Relaxed point defects in CdMg2Zn2S5 (Cmc21)

Each is one defect in a periodic cell, named by the atoms that it adds and removes. Nearby atoms may have rearranged, and its site needn't be the most stable one. Unless it was free, the lattice is the bulk crystal's, which may come from another functional.

S in place of one Mg atom (Cd8Mg15S41Zn16, charge -1, atomic moments summing to 0.6 μB), loosely relaxed in r2SCAN:
80
Lattice="-9.8673 -3.4455 6.4416 9.8673 3.4455 6.4416 -9.8673 10.3365 0" pbc="T T T"
S 2.153 1.061 2.292
S -2.022 1.051 2.373
S -7.833 4.481 2.394
S -5.997 1.192 2.452
S -3.887 4.589 2.484
S -6.009 8.019 2.463
S -0.02 4.694 2.584
S -9.85 8.181 2.565
Cd 0.126 2.184 3.211
Mg -3.951 2.259 3.243
Zn -11.845 9.215 3.228
Mg -3.996 9.179 3.234
Zn -7.861 9.283 3.207
Zn -7.882 2.306 3.274
Cd -9.868 5.732 3.251
Mg -5.92 5.717 3.257
Zn -2.001 5.743 3.26
S -6.026 -1.272 5.462
S -7.781 2.337 5.608
S -11.922 2.386 5.604
S -2.078 5.811 5.603
S 2.007 5.845 5.644
S -11.938 9.271 5.562
S -7.832 9.272 5.558
S -2.066 12.73 5.55
S -3.891 2.226 5.688
S -13.748 5.685 5.661
S -6.013 5.694 5.709
S 5.991 5.714 5.715
S -3.877 9.135 5.685
S -9.88 -1.291 5.794
S -0.009 2.151 5.767
S 3.845 2.264 5.79
S -9.875 5.59 5.8
S -0.023 9.054 5.804
Zn -7.87 -2.364 6.431
Zn -1.977 1.099 6.436
Zn 2.005 1.116 6.441
Mg 3.941 4.541 6.438
Mg -13.874 8.031 6.418
Mg -5.929 8.038 6.44
Cd -9.88 8.076 6.445
Mg -4.007 11.494 6.392
Mg -5.869 0.952 6.458
Mg -13.835 1.142 6.477
Cd -9.859 1.174 6.461
Zn -7.899 4.507 6.471
Mg -3.986 4.544 6.468
Zn 7.886 4.532 6.477
Mg -15.78 4.584 6.459
Zn -11.866 4.557 6.48
Cd -0.033 4.586 6.485
Zn -1.998 7.983 6.474
Zn 1.956 8.013 6.497
Cd -0.038 11.531 6.461
S -5.609 -0.231 8.821
S -2.075 1.044 8.789
S 1.99 0.992 8.787
S -6.068 1.829 8.799
S -11.949 4.452 8.82
S -7.89 4.591 8.824
S -13.624 7.949 8.812
S -2.036 7.945 8.816
S -3.845 4.674 8.919
S -5.991 8.049 8.894
S -3.818 11.471 8.852
S 0.002 4.698 9.037
S -9.867 8.176 8.991
Mg 3.954 2.254 9.455
Zn -11.89 9.188 9.639
Cd -0.009 2.22 9.695
Mg -3.858 2.379 9.739
Mg -5.917 5.744 9.687
Cd -9.967 5.756 9.696
Zn -1.951 5.799 9.703
Zn -7.888 9.191 9.682
Mg -3.962 9.18 9.662
Zn -8.105 2.489 9.8
S -7.831 9.233 12.012
S -6.009 5.7 12.138

S in place of one Cd atom (Cd7Mg16S41Zn16, charge +2), relaxed in r2SCAN:
80
Lattice="-9.8673 -3.4455 6.4416 9.8673 3.4455 6.4416 -9.8673 10.3365 0" pbc="T T T"
S -7.806 4.478 2.343
S -1.994 1.036 2.405
S 1.976 1.043 2.408
S -3.87 4.623 2.433
S -6.011 8.092 2.445
S -5.977 1.152 2.476
S -9.869 8.131 2.54
S 0.015 4.766 2.595
Zn -7.884 2.324 3.219
Mg -3.975 2.331 3.215
Mg 3.976 2.318 3.218
Cd -9.866 5.659 3.224
Mg -5.914 5.75 3.209
Zn -2.026 5.797 3.229
Zn -11.825 9.148 3.238
Mg -3.954 9.18 3.225
S 0.011 2.257 3.252
Zn -7.918 9.143 3.255
S 0.007 2.181 5.235
S -11.908 2.397 5.559
S -7.836 2.403 5.556
S -2.1 5.857 5.56
S 2.112 5.856 5.562
S -11.91 9.236 5.57
S -7.829 9.24 5.581
S -2.029 12.762 5.575
S -6.01 -1.177 5.712
S -3.907 2.3 5.657
S 3.908 2.297 5.66
S -13.729 5.709 5.662
S -6 5.712 5.659
S 6.024 5.717 5.704
S -3.88 9.182 5.673
S -9.867 -1.239 5.778
S -9.866 5.616 5.769
S 0.001 9.049 5.776
Zn -7.921 -2.314 6.431
Mg -13.827 1.171 6.423
Mg -5.951 1.161 6.433
Mg -15.77 4.605 6.43
Zn -11.839 4.56 6.436
Zn -7.89 4.568 6.436
Zn 7.921 4.577 6.444
Cd 0.005 4.899 6.438
Mg -13.843 7.999 6.449
Zn -1.992 8.038 6.448
Mg -3.912 11.494 6.441
Cd 0.014 11.511 6.421
Zn -2.29 0.949 6.486
Zn 2.277 0.957 6.489
Cd -9.873 1.219 6.459
Mg -3.986 4.612 6.482
Mg 3.989 4.607 6.483
Cd -9.867 8.034 6.515
Mg -5.884 8.01 6.451
Zn 1.993 8.034 6.454
S -2.032 1.053 8.755
S 2.033 1.057 8.759
S -11.915 4.489 8.778
S -7.814 4.493 8.776
S -2.055 7.923 8.779
S -5.98 1.17 8.884
S -3.871 4.605 8.915
S 0.004 4.698 8.939
S -13.749 8.062 8.897
S -6.005 8.073 8.894
S -3.87 11.523 8.893
S -9.872 8.156 9.036
Mg -3.949 2.295 9.686
Cd 0 2.271 9.67
Mg 3.956 2.283 9.694
Zn -7.822 2.362 9.672
Cd -9.865 5.677 9.676
Mg -5.911 5.748 9.665
Zn -1.983 5.768 9.663
Zn -11.849 9.215 9.672
Zn -7.892 9.213 9.672
Mg -3.953 9.177 9.657
S -7.814 9.315 12.019
S -6.001 5.733 12.111

S in place of one Zn atom (Cd8Mg16S41Zn15, charge +2), loosely relaxed in r2SCAN:
80
Lattice="-9.8673 -3.4455 6.4416 9.8673 3.4455 6.4416 -9.8673 10.3365 0" pbc="T T T"
S -7.841 4.483 2.344
S -2.068 1.04 2.379
S 1.995 1.031 2.364
S -6.046 8.016 2.447
S -6.006 1.19 2.46
S -3.873 4.607 2.46
S -0.011 4.742 2.577
S -9.88 8.134 2.599
Zn -7.906 2.335 3.227
Mg -3.981 2.304 3.242
Cd -0.019 2.289 3.227
Mg 3.867 2.306 3.222
Cd -9.891 5.651 3.243
Mg -5.925 5.704 3.227
Zn -2.005 5.781 3.226
Mg -4.028 9.14 3.211
Zn -11.857 9.197 3.2
Zn -7.895 9.205 3.224
S -6.046 -1.153 5.626
S -11.928 2.394 5.567
S -7.814 2.416 5.564
S -13.749 5.698 5.616
S -2.062 5.857 5.563
S 2.054 5.852 5.568
S -11.972 9.24 5.557
S -7.808 9.3 5.578
S -1.943 12.797 5.648
S -3.858 2.259 5.72
S 3.865 2.298 5.667
S -5.987 5.712 5.68
S 6 5.712 5.681
S -3.865 9.174 5.654
S -9.857 -1.226 5.824
S 0.007 2.185 5.803
S -9.871 5.62 5.811
S -0.004 9.075 5.778
Zn -1.951 1.083 6.194
Cd -9.874 8.078 6.263
Mg -5.933 1.145 6.436
Zn 1.994 1.123 6.434
Mg -15.752 4.573 6.447
Zn -11.871 4.558 6.417
Zn -7.872 4.567 6.447
Cd -0.008 4.68 6.434
Mg -13.927 7.997 6.371
Mg -5.896 8.031 6.42
Zn -1.987 8.007 6.449
Mg -3.985 11.48 6.386
Zn -7.888 -2.309 6.482
Mg -13.832 1.157 6.454
Cd -9.865 1.262 6.479
Mg -3.948 4.605 6.453
Mg 3.945 4.613 6.463
Zn 7.901 4.68 6.506
Zn 1.987 8.005 6.451
Cd 0.11 11.482 6.523
S 2.092 1.069 8.776
S -11.968 4.5 8.761
S -7.83 4.522 8.791
S -2.067 7.906 8.778
S -13.963 7.971 8.788
S -3.853 11.497 8.834
S -1.89 0.864 8.865
S -6.017 1.169 8.884
S -3.842 4.537 8.903
S -6.029 8.027 8.877
S -0.015 4.71 8.984
S -9.907 8.318 9.029
Mg 4.011 2.325 9.63
Mg -3.965 9.167 9.616
Mg -4.017 2.25 9.708
Zn -7.9 2.35 9.679
Cd -9.919 5.558 9.71
Mg -5.884 5.7 9.676
Zn -1.991 5.756 9.679
S -11.691 9.256 9.659
Zn -7.72 9.332 9.743
Cd 0.192 2.35 9.775
S -7.793 9.309 12.034
S -6 5.711 12.113

S in place of one Zn atom (Cd8Mg16S41Zn15, charge +1, atomic moments summing to 0.7 μB), loosely relaxed in r2SCAN:
80
Lattice="-9.8673 -3.4455 6.4416 9.8673 3.4455 6.4416 -9.8673 10.3365 0" pbc="T T T"
S -7.829 4.484 2.341
S 1.99 1.033 2.354
S -2.077 1.058 2.419
S -6.044 8.014 2.447
S -5.999 1.19 2.452
S -3.872 4.617 2.453
S -0.003 4.749 2.56
S -9.883 8.14 2.623
Zn -7.89 2.336 3.228
Mg -3.984 2.314 3.247
Cd -0.015 2.29 3.214
Mg 3.886 2.28 3.229
Cd -9.885 5.655 3.223
Mg -5.922 5.713 3.224
Zn -1.995 5.785 3.224
Zn -11.884 9.201 3.203
Zn -7.891 9.213 3.221
Mg -4.033 9.166 3.222
S -11.929 2.393 5.568
S -7.822 2.401 5.569
S -2.056 5.855 5.564
S 2.054 5.862 5.567
S -11.99 9.248 5.561
S -7.792 9.306 5.569
S -6.045 -1.158 5.653
S -3.874 2.266 5.709
S 3.84 2.297 5.678
S -13.758 5.695 5.65
S -5.996 5.7 5.677
S 6.012 5.709 5.675
S -3.887 9.147 5.672
S -9.889 -1.269 5.812
S 0.009 2.19 5.771
S -9.877 5.592 5.787
S -0.003 9.098 5.773
S -2.087 12.731 5.808
Cd -9.878 8.069 6.187
Zn -1.955 1.089 6.252
Mg -13.831 1.144 6.444
Mg -5.931 1.142 6.45
Zn 1.978 1.129 6.441
Mg -15.782 4.58 6.448
Zn -11.877 4.554 6.438
Zn -7.882 4.556 6.448
Mg -3.948 4.601 6.449
Mg 3.957 4.611 6.446
Cd -0.001 4.667 6.431
Mg -13.92 7.999 6.444
Mg -5.907 8.017 6.433
Zn -1.984 8.018 6.44
Zn 1.98 8.019 6.444
Zn -7.901 -2.322 6.469
Cd -9.876 1.212 6.457
Zn 7.877 4.573 6.532
Mg -4.033 11.452 6.451
Cd -0.005 11.541 6.523
S -1.84 0.989 8.709
S 2.101 1.075 8.785
S -11.959 4.511 8.781
S -7.835 4.526 8.794
S -2.064 7.907 8.777
S -13.949 7.971 8.842
S -6.001 1.165 8.897
S -3.836 4.529 8.9
S -6.002 8.019 8.889
S -9.774 8.324 8.858
S -3.891 11.473 8.9
S -0.001 4.73 8.984
S -11.456 9.376 9.534
Mg -3.962 2.218 9.693
Zn -7.889 2.348 9.675
Mg 3.997 2.329 9.663
Cd -9.916 5.626 9.698
Mg -5.877 5.692 9.671
Zn -1.987 5.758 9.676
Mg -3.959 9.156 9.655
Zn -7.73 9.312 9.732
Cd 0.168 2.347 9.757
S -7.831 9.29 12.032
S -5.995 5.711 12.109

Mg in place of one S atom (Cd8Mg17S39Zn16, charge +2), relaxed in r2SCAN:
80
Lattice="-9.8673 -3.4455 6.4416 9.8673 3.4455 6.4416 -9.8673 10.3365 0" pbc="T T T"
S -7.813 4.51 2.353
S -5.85 7.985 2.393
S -1.884 1.056 2.481
S 1.897 1.051 2.46
S -5.986 1.18 2.476
S -3.821 4.598 2.453
S 0.006 4.73 2.609
S -9.872 8.222 2.588
Zn -12.104 9.168 3.02
Zn -7.633 9.16 3.002
Mg -3.908 2.275 3.184
Mg 3.904 2.297 3.154
Zn -7.876 2.358 3.248
Cd -9.865 5.696 3.231
Mg -5.865 5.671 3.23
Zn -1.963 5.822 3.211
Mg -3.888 9.223 3.207
Mg 0.005 0.084 3.984
Cd -0.026 2.851 4.359
S -11.799 9.364 5.48
S -7.947 9.354 5.473
S -3.918 2.337 5.649
S 3.876 2.338 5.623
S -11.904 2.413 5.58
S -7.85 2.418 5.581
S -13.692 5.769 5.642
S -2.069 5.881 5.566
S 2.065 5.875 5.574
S -2.041 12.785 5.609
S -5.994 -1.147 5.735
S 6.041 5.722 5.736
S -6.019 5.757 5.669
S -3.906 9.194 5.656
S -9.852 -1.254 5.79
S -9.859 5.632 5.766
S -0.007 9.099 5.81
Mg -13.816 1.173 6.448
Mg -15.717 4.603 6.372
Zn -11.831 4.569 6.441
Zn -1.996 8.044 6.448
Mg -13.8 8.066 6.422
Mg -5.939 8.065 6.411
Mg -3.958 11.516 6.378
Cd 0.021 11.56 6.42
Zn -7.912 -2.303 6.524
Zn 2.267 1.043 6.528
Zn -2.272 1.068 6.518
Cd -9.88 1.191 6.501
Mg -5.958 1.196 6.468
Zn -7.888 4.573 6.457
Zn 7.945 4.599 6.544
Mg -3.976 4.662 6.474
Mg 3.97 4.652 6.473
Cd -0.004 4.785 6.513
Zn 1.984 8.042 6.456
Cd -9.869 7.992 6.59
S -2.057 1.082 8.777
S 1.987 1.078 8.776
S -11.883 4.528 8.774
S -7.808 4.521 8.787
S -2.052 7.959 8.782
S -4.037 11.459 8.839
S -6 1.194 8.912
S -3.856 4.626 8.912
S -13.737 8.105 8.874
S -6.045 8.08 8.86
S 0.005 4.734 9.005
S -9.882 8.191 9.078
Mg -3.984 9.141 9.647
Mg -3.978 2.317 9.722
Cd -0.04 2.305 9.709
Mg 3.871 2.332 9.722
Zn -7.898 2.373 9.663
Cd -9.843 5.694 9.708
Mg -5.904 5.752 9.653
Zn -1.985 5.802 9.689
Zn -7.89 9.244 9.706
Zn -11.866 9.26 9.708
S -7.783 9.33 12.044
S -5.991 5.727 12.099

Mg in place of one S atom (Cd8Mg17S39Zn16, charge +4), relaxed in r2SCAN:
80
Lattice="-9.8673 -3.4455 6.4416 9.8673 3.4455 6.4416 -9.8673 10.3365 0" pbc="T T T"
S -7.791 4.514 2.267
S -2.087 1.062 2.361
S 2.077 1.059 2.366
S -6.041 1.162 2.424
S -3.893 4.639 2.409
S -6.033 8.123 2.494
Cd -0.005 2.365 2.596
S 0.003 4.82 2.567
S -9.87 8.158 2.6
Mg -4.019 2.333 3.137
Cd -9.874 5.648 3.077
Mg 4 2.322 3.152
Zn -7.876 2.394 3.186
Mg -5.919 5.776 3.18
Zn -2.042 5.819 3.153
Zn -11.813 9.245 3.202
Zn -7.928 9.238 3.218
Mg -3.976 9.229 3.206
S -11.986 2.377 5.525
S -7.852 2.395 5.505
S -2.154 5.917 5.49
S 2.126 5.909 5.49
S -4.012 2.366 5.607
S 4.049 2.361 5.62
S -9.889 5.349 5.622
S 6.026 5.733 5.637
S -13.72 5.752 5.644
S -6.054 5.772 5.625
S -11.728 9.371 5.649
S -1.94 12.775 5.572
S -5.95 -1.157 5.66
S -3.953 9.266 5.652
S -8.028 9.386 5.672
S -0.025 9.079 5.752
S -9.837 -1.217 5.854
Zn -7.823 -2.321 6.438
Mg -13.88 1.164 6.41
Mg -6.02 1.164 6.412
Cd -9.918 1.325 6.438
Zn -11.925 4.5 6.423
Zn -7.845 4.519 6.418
Zn 7.877 4.589 6.439
Mg -4.027 4.69 6.446
Cd -9.883 7.602 6.379
Mg -13.772 8.041 6.392
Mg -5.953 8.065 6.388
Zn -2.078 8.092 6.383
Zn 2.029 8.097 6.381
Mg -15.74 4.643 6.479
Mg 3.986 4.673 6.451
Cd -0.017 5.321 6.507
Mg -3.803 11.544 6.483
Cd 0.067 11.515 6.485
Zn 2.688 0.947 6.575
Zn -2.648 0.956 6.564
Mg -9.839 10.223 7.548
S -1.893 1.051 8.732
S 1.931 1.056 8.745
S -11.953 4.539 8.746
S -7.787 4.537 8.739
S -2.092 7.954 8.71
S -13.702 8.099 8.837
S -5.986 8.103 8.831
S -5.955 1.187 8.853
S -3.864 4.619 8.861
S -0.023 4.823 8.937
S -9.843 8.184 8.926
S -3.861 11.552 8.936
Zn -7.83 2.38 9.598
Mg -5.885 5.779 9.634
Mg -3.948 9.203 9.647
Mg -3.967 2.342 9.658
Mg 3.978 2.338 9.675
Cd -9.867 5.557 9.68
Zn -2.039 5.835 9.652
Zn -11.881 9.144 9.741
Cd 0.013 2.517 9.819
Zn -7.797 9.141 9.752
S -7.793 9.313 12.026
S -5.991 5.807 12.07

Mg in place of one S atom (Cd8Mg17S39Zn16, charge -2), relaxed in r2SCAN:
80
Lattice="-9.8673 -3.4455 6.4416 9.8673 3.4455 6.4416 -9.8673 10.3365 0" pbc="T T T"
S -2.143 1.026 2.349
S 2.074 1.059 2.354
S -7.79 4.533 2.394
S -3.853 4.643 2.446
S -5.963 8.05 2.435
S -9.864 8.171 2.541
S 0.017 4.518 2.767
Mg -4.074 2.292 3.076
Mg 4.011 2.287 3.135
Cd -9.863 5.722 3.244
Zn -11.894 9.212 3.166
Mg -3.932 9.194 3.2
Zn -7.861 9.251 3.203
Zn -7.911 2.385 3.332
Mg -5.87 5.75 3.267
Zn -1.909 5.721 3.316
Cd 0.119 2.229 4.299
Zn -2.082 1.316 5.288
S -4.171 2.319 5.525
S -11.987 9.201 5.503
S -7.705 9.189 5.532
S -1.958 12.729 5.515
S -6.037 -1.182 5.585
S 4.19 2.347 5.571
S 5.999 5.753 5.638
S -2.043 5.883 5.619
S 2.021 5.891 5.604
Zn 2.119 1.303 5.663
S -11.931 2.415 5.675
S -7.913 2.392 5.679
S -13.733 5.696 5.68
S -5.973 5.688 5.715
S -3.837 9.176 5.652
S -9.86 5.637 5.799
S 0.015 9.096 5.808
S -9.881 -1.292 5.957
Mg -15.769 4.595 6.437
Mg -3.892 4.565 6.435
Mg 3.921 4.628 6.378
Mg -13.875 8.03 6.392
Cd -9.855 8.145 6.353
Mg -3.815 11.47 6.438
Cd 0.07 11.559 6.449
Zn -7.858 -2.365 6.506
Mg -6.016 1.106 6.45
Mg -13.85 1.165 6.451
Cd -0.003 4.34 6.533
Zn 7.821 4.52 6.498
Zn -11.828 4.582 6.509
Zn -7.886 4.568 6.497
Mg -5.837 8.006 6.451
Zn -1.963 8.005 6.457
Zn 1.983 8.005 6.478
Cd -9.924 1.153 6.666
Mg -0.121 1.713 7.016
S -1.899 1.11 8.744
S 1.852 1.1 8.676
S -11.885 4.462 8.838
S -7.827 4.469 8.831
S 3.751 4.609 8.831
S -2.063 7.977 8.815
S -13.668 8.062 8.833
S -5.969 1.188 8.89
S -3.854 4.629 8.907
S -9.849 8.148 8.932
S -6.012 8.062 8.896
S -3.947 11.478 8.87
S -0.025 4.85 9.224
Mg 3.831 2.276 9.545
Mg -3.878 2.277 9.611
Zn -11.786 9.282 9.603
Zn -7.921 9.295 9.598
Zn -7.923 2.287 9.735
Cd -9.856 5.714 9.699
Mg -5.912 5.725 9.658
Mg -3.983 9.184 9.674
Zn -2.001 5.834 9.771
Cd -0.006 2.422 9.952
S -7.773 9.294 11.951
S -6.006 5.739 12.109

Mg in place of one S atom (Cd8Mg17S39Zn16, charge -4), loosely relaxed in r2SCAN:
80
Lattice="-9.8673 -3.4455 6.4416 9.8673 3.4455 6.4416 -9.8673 10.3365 0" pbc="T T T"
S 1.99 1.035 2.317
S -7.731 4.553 2.333
S -2.146 1.058 2.418
S 0.037 4.744 2.429
S -6.037 1.145 2.455
S -3.839 4.624 2.473
S -5.994 8.047 2.513
S -9.94 8.229 2.53
Cd -0.078 2.267 3.105
Cd -9.81 5.8 3.113
Zn -7.88 2.413 3.236
Zn -1.916 5.783 3.193
Zn -7.972 9.217 3.213
Mg 3.899 2.23 3.277
Mg -4.011 2.282 3.251
Mg -5.854 5.752 3.26
Mg -3.962 9.213 3.258
Zn -11.881 9.266 3.32
S 2.164 5.756 5.528
S -2.074 5.86 5.535
S -11.899 2.514 5.573
S -7.721 2.552 5.561
S -7.815 9.307 5.565
S -6.222 -1.199 5.711
S 0.005 2.219 5.668
S 3.778 2.158 5.747
S -3.928 2.277 5.703
S -13.678 5.744 5.728
S -9.82 5.654 5.713
S -5.936 5.786 5.701
S 5.977 5.852 5.704
S -3.847 9.257 5.706
S -11.984 9.351 5.688
S 0.098 8.986 5.834
Cd -0.989 11.674 6.05
Cd -9.783 0.952 6.212
Zn -8.04 -2.689 6.426
Mg 4.113 4.49 6.424
Cd 0.031 4.68 6.36
Zn 2.039 7.918 6.417
Mg -13.973 8.079 6.419
Cd -9.893 8.106 6.371
Mg -5.859 8.118 6.4
Zn -1.934 8.06 6.408
Mg -5.98 1.128 6.454
Mg -13.744 1.211 6.451
Zn -1.952 1.236 6.475
Zn 7.189 3.769 6.48
Mg -15.667 4.533 6.508
Zn -11.771 4.618 6.481
Zn -7.85 4.647 6.477
Mg -3.936 4.595 6.486
Zn 1.871 1.113 6.553
Mg -3.837 11.677 6.657
S -1.756 1.52 8.736
S -11.878 4.537 8.826
S -7.785 4.504 8.813
S 0.039 4.935 8.844
S -13.943 7.967 8.813
S -5.775 7.988 8.836
S -2.01 7.993 8.769
S 1.845 1.002 8.911
S -5.941 1.125 8.906
S -3.821 4.585 8.922
S -9.527 8.085 8.858
S -3.989 11.508 9.132
Zn -7.846 2.305 9.631
Mg -3.838 2.179 9.74
Mg 3.773 2.27 9.717
Mg -5.84 5.695 9.686
Zn -1.942 5.835 9.673
Zn -7.574 9.134 9.684
Mg -3.873 9.182 9.738
Cd -9.836 5.757 9.793
Mg -10.431 10.083 9.925
Cd -0.052 2.817 10.496
Zn -12.761 9.31 10.707
S -7.663 9.007 11.968
S -5.936 5.689 12.122
S -0.387 0.749 12.15

Mg in place of one S atom (Cd8Mg17S39Zn16, charge +3, atomic moments summing to 0.4 μB), relaxed in r2SCAN:
80
Lattice="-9.8673 -3.4455 6.4416 9.8673 3.4455 6.4416 -9.8673 10.3365 0" pbc="T T T"
S -7.809 4.514 2.338
S -1.916 1.047 2.446
S 1.929 1.038 2.446
S -5.86 7.998 2.411
S -5.99 1.17 2.491
S -3.823 4.595 2.453
S 0.01 4.891 2.535
S -9.874 8.212 2.627
Zn -7.665 9.117 3.048
Zn -12.074 9.137 3.064
Mg -3.929 2.279 3.197
Mg 3.927 2.302 3.175
Zn -7.869 2.367 3.236
Cd -9.867 5.664 3.236
Mg -5.868 5.674 3.225
Zn -2.019 5.862 3.198
Mg -3.903 9.237 3.225
Cd 0.007 2.666 3.499
Mg -9.867 10.321 4.147
S -2.127 5.902 5.541
S -11.803 9.345 5.528
S -7.941 9.338 5.518
S 3.88 2.327 5.641
S -11.931 2.43 5.561
S -7.841 2.438 5.56
S -13.695 5.764 5.642
S 2.118 5.897 5.551
S -2.021 12.773 5.629
S -3.925 2.319 5.661
S -6.01 5.739 5.661
S 6.027 5.724 5.748
S -3.927 9.216 5.668
S -9.846 -1.225 5.784
S -5.99 -1.148 5.761
S -9.864 5.622 5.767
S -0.005 9.081 5.822
Mg -13.819 1.177 6.448
Cd -9.888 1.241 6.42
Mg -15.708 4.609 6.393
Zn -11.84 4.574 6.444
Mg -13.821 8.031 6.448
Mg -5.916 8.024 6.426
Zn -2.028 8.076 6.441
Zn 2.021 8.076 6.447
Mg -3.939 11.53 6.403
Cd 0.031 11.537 6.44
Zn -7.912 -2.308 6.486
Mg -5.983 1.201 6.468
Zn -7.885 4.581 6.452
Mg -3.989 4.637 6.492
Mg 3.977 4.635 6.502
Zn 7.942 4.605 6.479
Cd -0.008 5.151 6.532
Zn -2.464 0.949 6.642
Zn 2.446 0.935 6.645
Cd -9.867 7.947 6.645
S -2.07 1.066 8.842
S 2.006 1.056 8.838
S -11.902 4.558 8.775
S -7.791 4.558 8.778
S -2.058 7.958 8.771
S -6.004 1.188 8.913
S -3.862 4.615 8.917
S -13.737 8.108 8.888
S -6.039 8.09 8.863
S -4.022 11.473 8.862
S 0.003 4.748 8.981
S -9.881 8.178 9.11
Mg -3.994 2.321 9.744
Cd -0.034 2.322 9.684
Zn -7.84 2.423 9.651
Cd -9.844 5.679 9.719
Mg -5.888 5.772 9.656
Zn -2.001 5.802 9.676
Mg -3.982 9.145 9.652
Zn -11.864 9.23 9.738
Zn -7.888 9.211 9.739
Mg 3.888 2.332 9.758
S -5.974 5.75 12.096
S -7.782 9.316 12.069

Mg in place of one S atom (Cd8Mg17S39Zn16, charge +1, atomic moments summing to 0.5 μB), relaxed in r2SCAN:
80
Lattice="-9.8673 -3.4455 6.4416 9.8673 3.4455 6.4416 -9.8673 10.3365 0" pbc="T T T"
S 2.043 0.951 2.341
S -1.929 1.016 2.412
S -7.796 4.536 2.378
S -5.816 7.94 2.37
S -5.99 1.197 2.48
S -3.797 4.579 2.475
S -9.876 8.239 2.56
S 0.022 4.554 2.766
Zn -7.602 9.084 3.061
Zn -12.102 9.152 3.056
Mg -3.887 2.258 3.189
Mg 3.913 2.303 3.157
Cd -9.859 5.72 3.239
Mg -3.876 9.207 3.19
Zn -7.862 2.382 3.294
Mg -5.828 5.658 3.26
Zn -1.907 5.764 3.266
Mg 0.075 0.282 3.725
Cd 0.131 2.809 4.884
S -7.864 9.267 5.439
S -11.834 9.333 5.476
S -5.995 -1.145 5.649
S 3.784 2.35 5.609
S -7.853 2.396 5.631
S -13.682 5.757 5.646
S -2.13 5.998 5.594
S 2.081 5.958 5.604
S -3.916 9.243 5.639
S -2.086 12.771 5.57
S -3.876 2.334 5.659
S -11.874 2.383 5.653
S -6.003 5.723 5.699
S 6.022 5.72 5.729
S -9.844 -1.263 5.762
S -9.857 5.615 5.775
S 0.005 9.137 5.827
Zn 1.876 1.148 6.251
Mg -15.73 4.629 6.357
Mg -13.817 8.065 6.392
Mg -5.911 8.056 6.409
Mg -4.047 11.551 6.368
Cd 0.004 11.606 6.402
Zn -7.886 -2.327 6.451
Zn -2.288 0.997 6.55
Mg -13.813 1.166 6.472
Mg -5.934 1.181 6.453
Zn -11.824 4.551 6.468
Zn -7.887 4.559 6.482
Zn 7.938 4.585 6.488
Mg -3.939 4.663 6.5
Mg 3.933 4.656 6.468
Cd -9.848 8.018 6.495
Zn -2.016 8.134 6.472
Zn 2.016 8.098 6.478
Cd -9.856 1.14 6.643
Cd -0.053 4.929 6.602
S 1.945 1.072 8.618
S -2.052 1.082 8.796
S -11.857 4.482 8.799
S -7.822 4.491 8.81
S -2.052 7.977 8.812
S -13.742 8.091 8.846
S -4.042 11.452 8.829
S -6.003 1.196 8.9
S -3.84 4.638 8.943
S -6.043 8.064 8.855
S -9.897 8.174 9.004
S 0.009 4.796 9.101
Mg 3.825 2.31 9.626
Zn -7.921 9.266 9.605
Zn -7.93 2.335 9.708
Mg -3.984 2.318 9.721
Cd 0.005 2.327 9.668
Cd -9.841 5.704 9.716
Mg -5.914 5.739 9.655
Mg -3.999 9.145 9.65
Zn -11.87 9.234 9.671
Zn -1.978 5.823 9.765
S -7.791 9.322 11.952
S -5.959 5.757 12.1

Mg in place of one S atom (Cd8Mg17S39Zn16, charge -1, atomic moments summing to 0.5 μB), loosely relaxed in r2SCAN:
80
Lattice="-9.8673 -3.4455 6.4416 9.8673 3.4455 6.4416 -9.8673 10.3365 0" pbc="T T T"
S -2.211 0.913 2.167
S 1.889 1.064 2.336
S -7.786 4.519 2.396
S -6.038 1.178 2.455
S -3.847 4.628 2.467
S -5.988 8.078 2.485
S -9.857 8.154 2.572
S -0.001 4.509 2.699
Mg -3.977 2.301 3.172
Mg 3.865 2.271 3.194
Zn -11.892 9.135 3.19
Mg -3.938 9.191 3.244
Zn -0.324 1.5 3.333
Zn -7.87 2.371 3.329
Cd -9.859 5.687 3.261
Zn -1.882 5.72 3.273
Mg -5.872 5.752 3.261
Zn -7.877 9.261 3.252
Cd 0.322 2.466 5.507
S -11.946 9.184 5.523
S -1.987 12.73 5.477
S -4 2.334 5.612
S 4.03 2.317 5.643
S 5.977 5.751 5.632
S 2.05 5.935 5.608
S -2.095 5.957 5.598
S -7.742 9.266 5.594
S -9.878 -1.253 5.697
S -6.012 -1.152 5.709
S -11.919 2.412 5.668
S -7.858 2.402 5.663
S -13.731 5.713 5.7
S -6 5.713 5.707
S -3.866 9.216 5.691
S -9.86 5.624 5.81
S 0.015 9.107 5.816
Mg -1.967 1.183 6.163
Zn 7.885 4.569 6.301
Zn -7.937 -2.318 6.444
Mg -3.929 4.627 6.449
Mg 3.92 4.629 6.432
Cd -9.827 8.106 6.421
Mg -3.866 11.528 6.436
Zn 2.219 1.101 6.535
Mg -13.832 1.16 6.468
Mg -5.949 1.168 6.49
Mg -15.758 4.612 6.484
Zn -11.834 4.576 6.514
Zn -7.887 4.566 6.508
Mg -13.859 8.025 6.455
Mg -5.861 8.021 6.465
Zn -1.98 8.073 6.477
Zn 2.007 8.054 6.485
Cd 0.032 11.563 6.464
Cd -9.887 1.153 6.611
Cd -0.069 4.747 6.681
S -2.015 1.069 8.664
S -11.902 4.476 8.842
S -7.833 4.465 8.839
S -2.06 7.961 8.827
S 2.112 1.014 8.863
S -6.016 1.17 8.928
S -3.849 4.616 8.91
S -6.001 8.006 8.911
S -13.774 8.066 8.891
S -3.914 11.446 8.887
S -9.857 8.162 8.973
S -0.014 4.826 9.218
Mg -3.938 2.27 9.624
Cd 0.026 2.308 9.555
Zn -11.846 9.248 9.578
Zn -7.981 2.281 9.719
Mg 3.976 2.319 9.704
Cd -9.865 5.709 9.703
Mg -5.909 5.689 9.689
Zn -7.875 9.188 9.693
Mg -3.99 9.15 9.696
Zn -2.015 5.819 9.778
S -7.783 9.292 12.026
S -5.978 5.761 12.138
